Relaxed point defects in AgC6F5 (Cmcm)

Each is one defect in a periodic cell, named by the atoms that it adds and removes. Nearby atoms may have rearranged, and its site needn't be the most stable one. Unless it was free, the lattice is the bulk crystal's, which may come from another functional.

One interstitial Ag atom (Ag9C48F40, charge +1), relaxed in r2SCAN+rVV10:
97
Lattice="0 0 11.034 -9.6771 0 5.517 0 -11.2783 0" pbc="T T T"
F -0.152 -5.423 1.342
C -0.002 -9.598 1.375
F -2.387 -9.547 1.369
C -1.202 -8.885 1.367
C -1.279 -7.504 1.355
C -0.112 -6.759 1.352
F -7.195 -10.18 4.13
C -4.835 -10.193 4.11
F -2.475 -10.176 4.121
C -6.037 -9.501 4.143
C -3.634 -9.499 4.138
F -2.359 -4.539 4.138
C -1.196 -3.85 4.128
C -1.175 -2.468 4.139
C -0.001 -1.713 4.136
F -4.833 -0.249 4.09
C -6.018 -8.117 4.22
C -3.655 -8.115 4.215
F -7.218 -7.496 4.228
F -2.457 -7.492 4.222
F -7.294 -1.838 4.16
F -2.383 -1.847 4.157
C -4.837 -7.353 4.268
Ag -4.835 -5.517 5.488
Ag -9.673 -0.024 5.516
Ag -0.005 -0.025 5.517
F -4.849 -10.948 6.904
F -7.292 -9.363 6.894
F -2.382 -9.364 6.883
C -8.541 -8.794 6.887
C -1.134 -8.795 6.882
Ag -4.844 -7.912 6.887
C -8.57 -7.415 6.875
C -1.105 -7.416 6.87
F -7.429 -6.684 6.871
F -2.245 -6.685 6.861
C -4.837 -3.834 6.875
F -7.217 -3.72 6.87
F -2.458 -3.708 6.872
C -6.02 -3.089 6.879
C -3.659 -3.083 6.878
C -6.046 -1.707 6.889
C -3.64 -1.701 6.888
F -7.203 -1.019 6.889
C -4.845 -1.018 6.896
F -2.487 -1.007 6.888
Ag -4.835 -5.509 8.272
Ag -9.674 -0.016 8.277
Ag -0.005 -0.018 8.277
C -3.655 -8.111 9.549
F -7.215 -7.49 9.536
F -2.457 -7.488 9.533
C -4.836 -7.347 9.491
C -6.037 -9.494 9.647
C -3.634 -9.493 9.644
C -6.016 -8.112 9.552
F -9.67 -5.883 9.617
C -9.673 -4.542 9.627
F -7.309 -4.53 9.618
F -2.357 -4.54 9.615
C -1.194 -3.851 9.626
C -8.475 -3.846 9.627
C -8.501 -2.464 9.64
C -1.174 -2.469 9.639
F -7.295 -1.838 9.639
F -2.382 -1.849 9.635
F -7.194 -10.173 9.675
C -4.835 -10.187 9.682
F -2.476 -10.171 9.671
C 0 -1.714 9.653
F -4.834 -0.242 9.716
Ag -4.834 -5.723 11.008
F -4.84 -11.152 12.421
C -9.673 -9.6 12.41
F -7.287 -9.548 12.416
C -8.473 -8.885 12.406
C -8.394 -7.505 12.394
F -7.199 -6.873 12.392
F -2.474 -6.872 12.38
C -9.562 -6.762 12.385
F -9.522 -5.425 12.375
C -4.834 -4.043 12.397
F -7.214 -3.918 12.388
F -2.454 -3.912 12.393
C -6.013 -3.292 12.399
C -3.658 -3.289 12.4
C -6.038 -1.91 12.408
C -3.637 -1.906 12.409
F -7.2 -1.228 12.407
C -4.838 -1.215 12.415
F -2.476 -1.222 12.409
Ag -4.836 -5.726 13.789
F -9.667 -5.883 15.134
C -9.67 -4.543 15.144
F -7.307 -4.53 15.173
C -8.473 -3.846 15.162
C -8.499 -2.464 15.173

One interstitial Ag atom (Ag9C48F40, charge -1), loosely relaxed in r2SCAN+rVV10:
97
Lattice="0 0 11.034 -9.6771 0 5.517 0 -11.2783 0" pbc="T T T"
C -0.103 -9.586 1.38
C -1.299 -8.871 1.379
C -1.364 -7.49 1.375
C -0.188 -6.768 1.37
F -0.223 -5.427 1.365
Ag -0.024 -11.275 2.76
Ag -4.836 -5.523 2.766
C -6.009 -8.111 3.885
C -3.662 -8.112 3.887
C -4.835 -7.352 3.866
C -6.032 -9.479 4.024
C -3.641 -9.48 4.027
F -2.456 -7.481 3.987
F -7.201 -10.159 4.111
C -4.837 -10.174 4.117
F -2.472 -10.158 4.12
F -2.351 -4.52 4.127
C -1.194 -3.834 4.132
C -1.174 -2.451 4.133
F -2.381 -1.831 4.125
C -0.002 -1.694 4.135
F -4.838 -0.243 4.162
Ag -4.833 -5.892 5.574
F -4.849 -11.1 6.906
F -7.414 -9.419 6.888
F -2.255 -9.422 6.894
C -8.626 -8.802 6.891
C -1.045 -8.803 6.893
Ag -4.832 -8.253 6.891
C -8.645 -7.42 6.886
C -1.027 -7.421 6.89
F -7.529 -6.675 6.881
F -2.143 -6.676 6.889
C -4.838 -3.988 6.878
F -7.223 -3.875 6.876
F -2.453 -3.862 6.885
C -6.006 -3.246 6.882
C -3.673 -3.239 6.886
C -6.04 -1.866 6.891
C -3.646 -1.858 6.896
F -7.21 -1.174 6.887
C -4.846 -1.17 6.899
F -2.479 -1.163 6.897
Ag -4.834 -5.892 8.199
F -9.664 -5.863 9.641
C -9.669 -4.523 9.645
C 0.001 -4.523 9.643
C -8.472 -3.826 9.649
C -1.199 -3.831 9.649
F -4.835 -0.24 9.649
F -7.201 -10.156 9.682
C -4.836 -10.172 9.681
F -2.47 -10.157 9.692
F -7.309 -4.504 9.66
F -2.358 -4.515 9.661
C -8.501 -2.444 9.653
C -1.176 -2.449 9.654
F -7.299 -1.816 9.667
F -2.382 -1.826 9.667
C -0.002 -1.695 9.652
C -6.032 -9.476 9.765
C -3.64 -9.477 9.77
F -7.215 -7.475 9.784
F -2.456 -7.477 9.792
C -6.01 -8.106 9.891
C -3.663 -8.108 9.895
C -4.836 -7.347 9.908
Ag -4.836 -5.521 11.011
Ag -9.656 0.001 11.031
Ag -0.02 0.001 11.032
F -4.838 -10.953 12.41
C -9.568 -9.588 12.413
F -7.192 -9.535 12.41
F -2.479 -9.536 12.417
C -8.372 -8.872 12.409
C -8.309 -7.491 12.405
C -9.484 -6.769 12.404
F -7.135 -6.833 12.404
F -2.538 -6.833 12.409
F -9.448 -5.427 12.399
C -4.834 -3.84 12.408
F -7.216 -3.712 12.399
F -2.453 -3.709 12.408
C -6.007 -3.088 12.405
C -3.663 -3.087 12.408
C -6.033 -1.709 12.402
C -3.639 -1.708 12.405
F -7.201 -1.031 12.396
C -4.837 -1.014 12.403
F -2.473 -1.028 12.403
Ag -9.654 -11.275 13.794
F -7.215 -7.48 15.013
F -9.674 -5.863 15.156
F -7.317 -4.511 15.154
C -8.477 -3.829 15.161
C -8.503 -2.447 15.163
F -7.299 -1.821 15.155

One interstitial C atom (Ag8C49F40, charge +2), loosely relaxed in r2SCAN+rVV10:
97
Lattice="0 0 11.034 -9.6771 0 5.517 0 -11.2783 0" pbc="T T T"
C -0.65 -9.664 1.24
C -1.572 -8.648 1.31
C -1.19 -7.307 1.383
F -2.155 -6.403 1.384
F -2.485 -10.14 4.002
F -2.453 -7.465 3.996
C -3.648 -9.458 4.086
C -3.667 -8.076 4.075
C -4.83 -7.305 4.111
F -0.084 -5.924 4.118
C -0.03 -4.586 4.142
F -2.388 -4.485 4.097
C -1.205 -3.847 4.119
C -1.126 -2.466 4.102
F -2.294 -1.792 4.07
C -4.851 -10.147 4.15
C -6.043 -9.437 4.193
C -6.006 -8.056 4.166
F -7.211 -7.424 4.217
F -7.264 -4.434 4.165
F -7.384 -1.741 4.238
F -4.862 -0.205 4.165
F -7.214 -10.104 4.291
Ag -4.778 -5.615 5.497
F -2.392 -9.546 6.844
F -2.377 -6.854 6.837
F -4.757 -11.061 6.908
C -0.012 -9.676 6.902
C -1.192 -8.921 6.87
C -1.217 -7.539 6.861
C -8.312 -7.408 6.889
C -9.568 -6.787 6.893
C -0.013 -6.845 6.883
F -7.278 -6.581 6.889
F -9.507 -5.462 6.892
F -0.015 -5.508 6.877
C -4.811 -3.951 6.911
F -2.431 -3.853 6.892
F -7.195 -3.779 6.932
C -5.977 -3.181 6.919
C -3.624 -3.211 6.895
C -5.974 -1.8 6.91
C -3.576 -1.829 6.887
F -2.401 -1.169 6.881
F -7.129 -1.084 6.902
C -4.766 -1.12 6.9
C -9.029 -9.719 7.008
F -6.763 -9.107 7.044
C -8.04 -8.775 6.959
Ag -9.161 -0.184 8.212
Ag -4.779 -5.651 8.272
Ag -0.022 -0.08 8.29
C -3.662 -9.488 9.642
F -7.216 -7.462 9.648
F -2.299 -4.687 9.626
C -1.183 -3.94 9.632
C -9.587 -1.77 9.639
C -4.861 -10.178 9.672
F -2.497 -10.184 9.658
F -7.226 -10.129 9.687
C -6.045 -9.462 9.705
C -6.007 -8.082 9.693
C -3.67 -8.107 9.661
F -2.447 -7.512 9.707
C -4.829 -7.331 9.679
F -7.345 -4.685 9.69
C -8.471 -3.954 9.686
C -8.442 -2.575 9.683
C -1.23 -2.562 9.662
F -7.222 -1.985 9.678
F -2.457 -1.986 9.683
C -0.092 -1.745 9.715
F -4.875 -0.235 9.677
Ag -4.838 -5.605 11.021
Ag -9.665 -0.069 11.005
Ag -0.543 -0.125 11.086
F -2.873 -8.888 12.272
F -4.929 -11.021 12.443
C -8.509 -8.917 12.443
C -8.485 -7.535 12.43
F -7.327 -6.849 12.444
C -4.824 -3.913 12.399
F -7.204 -3.844 12.409
F -2.441 -3.707 12.372
C -6.019 -3.187 12.42
C -3.668 -3.128 12.4
C -6.086 -1.806 12.441
C -3.692 -1.747 12.426
F -7.269 -1.16 12.442
C -4.906 -1.08 12.441
F -2.546 -1.014 12.435
F -7.31 -9.541 12.481
Ag -4.852 -5.609 13.777
F -9.554 -5.898 15.163
C -9.619 -4.561 15.157
C -8.453 -3.807 15.188
C -8.543 -2.427 15.233

One interstitial C atom (Ag8C49F40, charge -2), loosely relaxed in r2SCAN+rVV10:
97
Lattice="0 0 11.034 -9.6771 0 5.517 0 -11.2783 0" pbc="T T T"
C -1.056 -8.799 1.245
F -2.22 -6.763 1.308
C -1.035 -7.445 1.412
F -0.669 -4.645 1.36
Ag -4.761 -5.588 2.738
Ag -0.064 -0.102 2.689
F -2.088 -4.723 3.81
F -2.461 -10.161 3.924
C -0.932 -3.968 3.868
C -3.611 -9.47 3.99
C -3.623 -8.088 4.025
F -2.417 -7.48 4.013
C -4.813 -10.149 4.068
C -4.787 -7.323 4.11
C -1.036 -2.63 4.063
F -4.824 -0.213 4.069
F -7.163 -10.127 4.233
C -6.003 -9.448 4.164
C -5.968 -8.066 4.184
F -2.316 -2.123 4.203
F -7.159 -7.435 4.308
Ag -4.746 -5.647 5.484
Ag -0.036 -0.077 5.507
F -2.468 -9.521 6.645
F -7.153 -3.841 6.628
F -7.157 -1.158 6.743
C -0.089 -9.599 6.796
C -1.273 -8.87 6.75
C -1.343 -7.494 6.814
F -2.535 -6.851 6.77
C -4.79 -3.965 6.827
C -5.965 -3.215 6.759
C -5.997 -1.835 6.798
F -4.8 -11.08 6.877
C -9.621 -9.665 6.862
F -2.417 -3.832 6.948
C -3.619 -3.213 6.907
C -3.602 -1.832 6.929
C -4.801 -1.143 6.874
C -0.18 -6.758 6.955
F -2.447 -1.142 6.988
F -7.231 -9.586 7.096
F -0.238 -5.43 7.062
C -8.445 -8.941 7.166
C -9.558 -6.765 7.417
C -8.415 -7.615 7.473
F -7.188 -7.006 7.601
C -9.495 -5.394 7.705
Ag -0.055 -0.013 8.237
Ag -4.892 -5.659 8.269
C -9.371 -4.69 9.039
F -7.007 -4.296 9.227
C -8.278 -3.75 9.289
F -2.368 -10.103 9.4
C -3.531 -9.435 9.532
F -2.378 -7.414 9.513
C -8.404 -2.422 9.515
C -4.71 -10.149 9.642
C -3.569 -8.055 9.593
C -9.631 -1.718 9.644
F -7.228 -1.7 9.609
F -4.684 -0.213 9.617
C -1.173 -3.853 9.714
C -1.158 -2.474 9.708
C -5.911 -9.483 9.808
C -4.745 -7.324 9.754
F -2.336 -4.539 9.765
F -2.373 -1.858 9.754
F -7.052 -10.184 9.912
C -5.897 -8.103 9.881
F -9.164 -5.843 10.011
F -7.084 -7.507 10.111
Ag -4.77 -5.587 11.033
F -2.293 -9.364 12.065
F -7.35 -4.04 12.31
F -5.461 -11.033 12.407
C -4.972 -3.89 12.373
F -2.645 -3.455 12.385
C -6.229 -3.287 12.353
C -3.902 -2.993 12.394
C -6.407 -1.918 12.371
C -4.034 -1.62 12.411
F -7.64 -1.378 12.375
C -5.306 -1.086 12.396
F -2.968 -0.8 12.435
F -7.401 -9.378 12.529
C -8.631 -8.8 12.455
C -8.645 -7.422 12.543
F -7.503 -6.724 12.696
F -7.296 -4.514 15.076
C -8.467 -3.842 15.135
C -8.5 -2.461 15.137
F -7.291 -1.83 15.102
C -9.654 -4.548 15.205
C -9.671 -1.71 15.182
F -9.644 -5.884 15.252
Ag -9.609 -11.251 16.468

One interstitial C atom (Ag8C49F40, charge +1, atomic moments summing to 0.7 μB), loosely relaxed in r2SCAN+rVV10:
97
Lattice="0 0 11.034 -9.6771 0 5.517 0 -11.2783 0" pbc="T T T"
C -0.673 -9.659 1.25
C -1.562 -8.616 1.294
C -1.197 -7.277 1.386
F -2.171 -6.374 1.4
F -2.488 -10.154 4.004
F -2.451 -7.476 4.016
C -4.851 -10.158 4.146
C -3.649 -9.47 4.084
C -3.666 -8.088 4.08
C -4.829 -7.32 4.116
F -0.084 -5.947 4.114
C -0.029 -4.605 4.14
F -2.39 -4.504 4.093
C -1.202 -3.868 4.119
C -1.119 -2.487 4.118
F -2.292 -1.813 4.086
C -6.041 -9.449 4.193
C -6.005 -8.067 4.166
F -7.21 -7.434 4.211
F -7.259 -4.457 4.173
F -7.383 -1.765 4.218
F -4.863 -0.218 4.159
F -7.213 -10.113 4.288
Ag -4.776 -5.633 5.51
F -2.385 -9.536 6.833
F -2.369 -6.846 6.83
F -4.733 -11.06 6.904
C -0.004 -9.663 6.903
C -1.182 -8.911 6.866
C -1.205 -7.529 6.861
C -8.341 -7.373 6.876
C -0.009 -6.83 6.889
C -9.587 -6.739 6.89
F -7.302 -6.541 6.871
F -0.012 -5.49 6.883
F -9.529 -5.409 6.892
C -4.795 -3.947 6.896
F -2.415 -3.854 6.88
F -7.178 -3.77 6.922
C -5.958 -3.174 6.904
C -3.61 -3.211 6.884
C -5.957 -1.793 6.9
C -3.559 -1.829 6.882
F -2.382 -1.169 6.88
F -7.108 -1.081 6.901
C -4.747 -1.12 6.895
C -9.029 -9.717 7.042
C -8.078 -8.735 6.967
F -6.784 -9.05 7.056
Ag -4.786 -5.638 8.27
Ag -9.188 -0.162 8.289
Ag -0.017 -0.068 8.297
F -2.5 -10.171 9.615
C -3.662 -9.479 9.618
C -3.672 -8.098 9.631
F -2.3 -4.701 9.632
C -1.179 -3.956 9.633
C -1.22 -2.577 9.645
C -4.859 -10.169 9.671
F -7.218 -10.124 9.734
C -6.042 -9.456 9.722
C -6.008 -8.076 9.696
F -7.219 -7.458 9.661
F -2.451 -7.498 9.665
C -4.832 -7.326 9.661
F -7.343 -4.702 9.688
C -8.474 -3.973 9.688
C -8.446 -2.593 9.7
F -7.219 -2.011 9.708
F -2.453 -2.008 9.651
C -9.587 -1.789 9.671
C -0.086 -1.762 9.684
F -4.872 -0.229 9.675
Ag -4.839 -5.619 11.033
Ag -9.668 -0.076 11.03
Ag -0.479 -0.114 11.048
F -2.875 -8.843 12.23
F -4.95 -11.032 12.445
C -8.506 -8.907 12.447
C -8.486 -7.524 12.436
F -7.215 -3.857 12.416
C -4.834 -3.922 12.407
F -2.453 -3.709 12.379
C -6.028 -3.198 12.426
C -3.682 -3.133 12.407
C -6.099 -1.818 12.443
C -3.705 -1.752 12.429
F -7.284 -1.173 12.443
C -4.92 -1.092 12.443
F -2.562 -1.024 12.431
F -7.302 -9.528 12.488
F -7.326 -6.837 12.454
Ag -4.851 -5.623 13.778
F -9.555 -5.92 15.171
C -9.618 -4.579 15.161
C -8.451 -3.831 15.189
C -8.548 -2.451 15.215

One interstitial C atom (Ag8C49F40, charge -1, atomic moments summing to 0.6 μB), loosely relaxed in r2SCAN+rVV10:
97
Lattice="0 0 11.034 -9.6771 0 5.517 0 -11.2783 0" pbc="T T T"
F -0.101 -4.426 1.244
C -0.004 -9.58 1.363
C -1.141 -8.772 1.411
C -1.1 -7.407 1.61
F -2.252 -6.695 1.607
Ag -0.048 -0.097 2.663
Ag -4.796 -5.636 2.764
F -2.231 -4.639 3.823
C -1.065 -3.908 3.881
F -2.556 -10.253 4.042
C -4.913 -10.182 4.089
C -6.089 -9.451 4.136
C -3.692 -9.531 4.075
C -3.672 -8.149 4.117
C -1.114 -2.563 4.054
F -4.954 -0.243 4.075
F -7.272 -10.098 4.151
C -6.019 -8.071 4.173
F -2.447 -7.571 4.152
F -7.202 -7.412 4.249
C -4.82 -7.356 4.156
F -2.367 -2.01 4.158
Ag -4.741 -5.669 5.511
Ag -0.033 -0.072 5.508
F -7.146 -3.885 6.717
C -0.052 -9.604 6.813
F -2.435 -9.496 6.767
C -1.231 -8.861 6.825
C -4.774 -3.974 6.846
C -5.96 -3.24 6.807
C -6.012 -1.86 6.83
F -7.182 -1.195 6.799
F -4.842 -11.089 6.865
F -7.295 -9.534 6.919
C -1.275 -7.484 6.896
F -2.454 -6.82 6.9
F -2.4 -3.811 6.894
C -3.61 -3.205 6.882
C -3.611 -1.823 6.892
C -4.822 -1.152 6.867
F -2.465 -1.118 6.917
C -8.484 -8.874 7.011
C -0.092 -6.769 6.971
F -0.12 -5.44 7.064
C -8.425 -7.513 7.229
F -7.213 -6.908 7.296
C -9.575 -6.733 7.355
C -9.519 -5.322 7.749
Ag -0.04 -0.009 8.228
Ag -4.823 -5.65 8.285
C -9.525 -4.67 9.12
F -7.155 -4.401 9.324
C -8.389 -3.788 9.375
C -4.753 -10.172 9.629
F -2.394 -10.132 9.576
C -3.565 -9.462 9.616
C -1.169 -3.83 9.633
C -8.47 -2.447 9.554
C -1.169 -2.45 9.642
F -7.277 -1.773 9.649
C -9.671 -1.697 9.638
C -0.01 -1.674 9.637
F -4.734 -0.233 9.603
F -7.112 -10.191 9.722
C -5.961 -9.497 9.696
C -3.602 -8.082 9.667
F -2.402 -7.448 9.683
C -4.784 -7.344 9.724
F -2.32 -4.534 9.66
F -2.387 -1.847 9.665
C -5.948 -8.115 9.752
F -7.154 -7.512 9.865
F -9.442 -5.878 10.002
Ag -0.018 -11.256 11.009
Ag -4.839 -5.639 11.045
F -2.374 -9.335 12.297
F -2.55 -3.675 12.328
F -5.143 -11.062 12.378
F -7.352 -9.434 12.406
C -8.571 -8.83 12.404
F -7.292 -3.949 12.364
C -4.911 -3.944 12.386
C -6.128 -3.26 12.384
C -3.781 -3.124 12.374
C -6.226 -1.883 12.388
C -3.833 -1.743 12.382
F -7.423 -1.265 12.393
C -5.07 -1.123 12.386
F -2.717 -0.989 12.374
C -8.563 -7.45 12.484
F -7.406 -6.762 12.557
C -9.638 -4.504 15.144
F -7.277 -4.453 15.104
C -8.453 -3.79 15.115
C -8.502 -2.41 15.129
F -7.305 -1.765 15.125
F -9.614 -5.84 15.224

One interstitial F atom (Ag8C48F41, charge -1), relaxed in r2SCAN+rVV10:
97
Lattice="0 0 11.034 -9.6771 0 5.517 0 -11.2783 0" pbc="T T T"
C -0.03 -9.578 1.377
C -1.222 -8.853 1.374
C -1.277 -7.473 1.371
C -0.093 -6.76 1.37
F -0.12 -5.418 1.368
Ag -4.834 -5.583 2.764
C -6.004 -8.12 4.037
C -3.666 -8.121 4.037
F -2.453 -7.498 4.048
C -4.835 -7.37 3.972
C -4.836 -10.193 4.138
C -6.031 -9.497 4.115
C -3.641 -9.498 4.115
F -2.355 -4.512 4.129
C -1.196 -3.828 4.131
C -1.173 -2.445 4.132
F -2.38 -1.825 4.125
C 0 -1.689 4.135
F -7.2 -10.18 4.155
F -2.473 -10.182 4.156
F -4.836 -0.26 4.17
Ag -9.672 -11.272 5.519
Ag -0.004 -11.273 5.519
Ag -4.832 -5.801 5.529
F -4.847 -11.094 6.894
F -7.338 -9.415 6.892
F -2.335 -9.414 6.888
C -8.542 -8.805 6.89
C -1.131 -8.804 6.89
F -4.835 -7.665 6.888
C -8.552 -7.42 6.886
C -1.121 -7.419 6.886
F -7.428 -6.693 6.88
F -2.244 -6.692 6.878
C -4.836 -3.999 6.89
F -7.22 -3.862 6.883
F -2.452 -3.85 6.893
C -6.002 -3.243 6.888
C -3.673 -3.237 6.892
C -6.034 -1.861 6.889
C -3.647 -1.855 6.892
F -7.205 -1.179 6.884
C -4.843 -1.156 6.893
F -2.479 -1.168 6.891
Ag -9.673 -11.27 8.271
Ag -0.004 -11.27 8.27
Ag -4.834 -5.797 8.25
F -7.201 -10.18 9.643
F -2.474 -10.181 9.643
F -9.67 -5.859 9.644
C -9.673 -4.519 9.647
F -4.838 -0.259 9.623
C -4.838 -10.192 9.651
C -6.032 -9.496 9.675
C -3.643 -9.497 9.674
C -6.006 -8.118 9.746
C -3.668 -8.119 9.745
F -7.218 -7.494 9.73
F -2.455 -7.495 9.731
F -7.315 -4.505 9.663
F -2.354 -4.511 9.668
C -8.476 -3.824 9.653
C -1.196 -3.827 9.656
C -8.502 -2.442 9.656
C -1.173 -2.445 9.657
F -7.297 -1.819 9.666
F -2.38 -1.825 9.668
C 0 -1.688 9.651
C -4.837 -7.368 9.806
Ag -4.836 -5.582 11.016
F -4.84 -11.009 12.407
C -9.643 -9.577 12.41
F -7.26 -9.505 12.41
F -2.412 -9.505 12.407
C -8.45 -8.853 12.409
C -8.395 -7.473 12.407
C -9.58 -6.76 12.405
F -7.223 -6.81 12.407
F -2.45 -6.81 12.402
F -9.553 -5.418 12.403
C -4.835 -3.899 12.408
F -7.216 -3.77 12.4
F -2.454 -3.764 12.41
C -6.007 -3.147 12.405
C -3.665 -3.144 12.408
C -6.035 -1.766 12.404
C -3.641 -1.763 12.407
F -7.201 -1.087 12.398
C -4.839 -1.069 12.407
F -2.476 -1.081 12.404
F -7.216 -7.495 15.081
F -9.67 -5.858 15.162
C -9.673 -4.518 15.164
F -7.314 -4.503 15.156
C -8.475 -3.823 15.161
C -8.502 -2.441 15.162
F -7.297 -1.817 15.156

Ag in place of one C atom (Ag9C47F40, charge +1), loosely relaxed in r2SCAN+rVV10:
96
Lattice="0 0 11.034 -9.6771 0 5.517 0 -11.2783 0" pbc="T T T"
C -0.59 -9.148 1.531
C -0.036 -6.866 1.552
F -0.119 -5.54 1.643
C -1.032 -7.786 1.774
F -2.324 -7.504 1.859
Ag -4.765 -5.604 2.806
Ag -0.192 -10.825 2.92
C -5.866 -9.489 4.038
C -5.9 -8.108 4.045
C -1.211 -2.198 4.1
F -2.43 -1.609 4.091
C -0.054 -1.411 4.055
C -4.647 -10.126 4.183
C -4.777 -7.298 4.193
F -7.294 -4.681 4.197
F -2.34 -4.289 4.196
C -1.194 -3.58 4.163
F -4.597 -0.182 4.164
C -3.499 -9.373 4.352
C -3.58 -7.994 4.352
F -2.31 -9.994 4.515
F -2.414 -7.317 4.509
Ag -0.006 -11.145 5.619
Ag -4.839 -5.593 5.557
C -8.977 -8.937 6.299
F -7.914 -9.836 6.47
C -8.62 -7.588 6.588
F -7.371 -7.155 6.563
F -7.326 -1.186 6.834
F -5.01 -11.026 6.86
F -7.244 -3.879 6.902
C -4.86 -3.908 6.933
C -6.064 -3.204 6.904
C -3.71 -3.117 6.926
C -6.137 -1.824 6.871
C -3.737 -1.735 6.899
C -4.962 -1.088 6.877
F -2.6 -1.005 6.898
F -2.483 -3.699 6.958
C -1.166 -7.361 7.087
F -2.358 -9.353 7.243
C -1.157 -8.745 7.172
F -2.313 -6.671 7.159
Ag -4.798 -5.584 8.319
Ag -0.01 -0.164 8.299
F -7.453 -9.893 9.492
F -7.23 -7.223 9.498
C -5.096 -10.117 9.612
C -6.229 -9.323 9.557
C -6.082 -7.95 9.581
C -1.188 -2.669 9.602
C -8.536 -2.138 9.606
F -2.396 -2.057 9.572
C -0.018 -1.907 9.566
F -7.352 -1.488 9.595
F -5.187 -0.172 9.595
F -2.766 -10.338 9.677
C -3.844 -9.53 9.684
C -3.745 -8.153 9.738
C -4.851 -7.301 9.682
F -2.33 -4.757 9.693
C -9.654 -4.245 9.712
F -7.291 -4.162 9.715
C -1.187 -4.047 9.671
C -8.473 -3.519 9.676
F -2.485 -7.637 9.842
F -9.62 -5.581 9.786
Ag -4.827 -5.622 11.077
Ag -0.174 -0.34 11.104
F -1.653 -9.82 11.857
F -7.297 -6.726 12.229
F -4.728 -11.038 12.38
F -7.284 -9.401 12.391
C -8.453 -7.39 12.368
F -9.633 -5.349 12.432
C -4.801 -3.929 12.447
F -2.418 -3.851 12.407
C -5.967 -3.159 12.448
C -3.612 -3.202 12.413
C -5.966 -1.776 12.414
C -3.573 -1.822 12.385
F -2.393 -1.159 12.366
F -7.118 -1.072 12.413
C -4.756 -1.1 12.391
C -8.475 -8.772 12.481
C -9.643 -6.682 12.453
F -7.181 -3.763 12.488
C -9.656 -9.521 12.667
F -6.976 -10.244 14.922
F -7.132 -7.538 14.913
Ag -9.477 -9.001 15.13
C -8.502 -2.629 15.137
F -7.316 -1.977 15.121
C -9.651 -4.713 15.231
C -8.46 -4.008 15.202
F -9.63 -6.058 15.279

Ag in place of one C atom (Ag9C47F40, charge -1), loosely relaxed in r2SCAN+rVV10:
96
Lattice="0 0 11.034 -9.6771 0 5.517 0 -11.2783 0" pbc="T T T"
Ag -0.061 -11.08 0.04
C -1.633 -8.861 1.448
C -1.35 -7.491 1.453
C -0.479 -9.641 1.58
Ag -4.672 -5.525 2.665
Ag -0.175 -0.037 2.852
C -5.669 -8.168 3.661
C -5.615 -9.537 3.781
C -4.586 -7.321 3.811
C -4.399 -10.134 4.047
C -3.386 -7.97 4.067
F -4.32 -0.191 4.139
C -3.277 -9.344 4.184
F -2.242 -7.262 4.221
F -2.32 -4.554 4.159
C -1.154 -3.88 4.174
C -1.131 -2.5 4.181
F -2.345 -1.889 4.158
F -7.237 -1.731 4.167
F -2.085 -9.935 4.395
Ag -8.171 -8.612 5.221
Ag -5.088 -5.794 5.429
F -6.451 -7.41 6.153
C -5.008 -4.028 6.846
F -4.928 -11.122 6.89
C -0.035 -9.524 6.898
C -1.275 -8.885 6.941
C -1.432 -7.513 6.943
F -2.653 -6.943 6.95
C -0.305 -6.713 6.914
F -0.419 -5.378 6.926
F -2.625 -3.934 6.872
F -7.382 -3.844 6.884
C -3.824 -3.294 6.863
C -6.158 -3.245 6.869
C -6.157 -1.862 6.887
C -3.767 -1.911 6.881
F -2.587 -1.253 6.894
F -7.309 -1.155 6.908
C -4.948 -1.186 6.885
F -2.417 -9.617 6.973
C -9.66 -7.324 7.123
C -9.088 -8.622 7.155
F -9.021 -6.142 7.246
F -7.97 -8.911 7.897
Ag -5.094 -5.799 8.166
F -2.368 -10.034 9.593
C -3.56 -9.401 9.604
C -3.649 -8.025 9.632
F -2.47 -7.348 9.624
C -4.719 -10.149 9.659
C -4.856 -7.336 9.709
C -9.631 -4.572 9.708
F -7.272 -4.542 9.694
F -2.324 -4.378 9.686
C -8.44 -3.865 9.694
C -1.154 -3.71 9.699
C -8.469 -2.484 9.694
C -1.114 -2.327 9.707
F -7.262 -1.859 9.686
C -9.643 -1.735 9.71
F -2.319 -1.698 9.71
F -4.654 -0.213 9.662
C -5.95 -9.525 9.765
C -5.993 -8.142 9.787
F -9.62 -5.906 9.774
F -7.048 -10.296 9.877
F -7.202 -7.554 9.917
Ag -4.82 -5.545 10.939
Ag -9.622 -0.023 11.123
F -2.89 -9.335 12.247
F -7.363 -9.178 12.299
F -7.655 -6.473 12.285
F -2.242 -6.484 12.308
C -4.827 -3.844 12.348
F -5.069 -10.965 12.395
C -8.616 -8.663 12.358
C -8.724 -7.284 12.36
F -7.216 -3.837 12.392
F -2.458 -3.58 12.382
C -6.04 -3.158 12.38
C -3.698 -3.026 12.367
C -6.138 -1.782 12.399
C -3.749 -1.647 12.389
F -7.339 -1.163 12.415
C -4.985 -1.022 12.395
F -2.629 -0.901 12.412
Ag -9.588 -11.143 13.859
F -6.913 -7.632 14.461
F -6.726 -10.309 14.71
F -9.642 -5.76 15.213
C -9.64 -4.418 15.217
F -7.282 -4.416 15.169
C -8.44 -3.725 15.202
C -8.452 -2.341 15.217
C -9.616 -1.575 15.238
